Relaxed point defects in Y4CoGa12 (Im-3m)

Each is one defect in a periodic cell, named by the atoms that it adds and removes. Nearby atoms may have rearranged, and its site needn't be the most stable one. Unless it was free, the lattice is the bulk crystal's, which may come from another functional.

One interstitial S atom (Co4Ga48SY16), relaxed in r2SCAN with the lattice free:
69
Lattice="8.5223 8.5223 0.0003 -8.5223 0.0004 -8.6884 -17.0446 17.0453 -17.3761" pbc="T T T"
Ga -21.294 17.029 -23.804
Y -19.289 19.286 -23.829
Ga -17.032 21.291 -23.804
Y -14.857 23.376 -23.817
Ga -19.141 17.027 -21.698
Ga -17.03 19.138 -21.697
Ga -15.183 21.291 -21.669
Ga -12.772 23.702 -21.668
Ga -12.772 21.291 -19.98
Ga -17.033 17.03 -19.832
Ga -17.028 12.768 -19.488
Y -14.9 14.897 -19.519
Ga -12.772 17.025 -19.488
Y -14.937 19.125 -19.457
Y -10.606 19.125 -19.457
Y -10.606 23.456 -19.456
Ga -12.772 21.291 -17.584
Ga -14.989 12.768 -17.354
Ga -12.772 14.985 -17.354
Co -17.033 17.029 -17.385
Ga -12.772 18.703 -17.353
Ga -10.184 21.291 -17.353
Ga -16.966 10.866 -17.298
Ga -16.966 14.67 -17.298
Ga -14.673 16.963 -17.298
Ga -10.87 16.963 -17.298
Ga -12.772 12.768 -15.801
Ga -12.772 8.508 -15.116
Y -10.686 10.683 -15.129
Ga -8.511 12.768 -15.116
Y -10.686 14.854 -15.129
Y -6.335 19.205 -15.129
Ga -8.51 17.029 -14.931
Co -12.772 12.768 -13.49
Ga -10.619 8.509 -13.009
Ga -8.513 10.615 -13.009
Ga -10.36 12.768 -12.98
Ga -8.513 14.921 -13.009
Ga -6.402 17.031 -13.009
Ga -4.249 18.879 -12.98
Ga -6.723 12.768 -12.878
Ga -4.249 15.241 -12.878
Co -4.249 12.768 -12.734
Ga -8.51 8.507 -11.144
Ga -8.515 4.246 -10.8
Y -6.415 6.411 -10.769
Ga -4.249 8.511 -10.8
Y -6.378 10.64 -10.83
Y -2.121 10.64 -10.83
Y -2.121 14.896 -10.83
Ga -4.249 12.768 -10.348
Ga -6.837 4.246 -8.665
Ga -4.249 6.833 -8.665
Co -8.51 8.507 -8.697
Ga -4.249 10.551 -8.666
Ga -2.032 12.768 -8.666
Ga -6.151 8.574 -8.61
Ga -2.347 8.574 -8.61
Ga -0.055 10.866 -8.61
Ga -0.055 14.67 -8.609
Y -6.254 2.241 -6.453
Y -6.254 6.25 -6.453
Y -2.244 6.25 -6.453
S -4.249 4.246 -6.207
Ga 0.012 8.507 -6.243
Ga 0.014 6.398 -4.321
Ga 2.12 8.504 -4.321
Ga -1.776 4.245 -4.19
Ga 4.273 10.294 -4.19
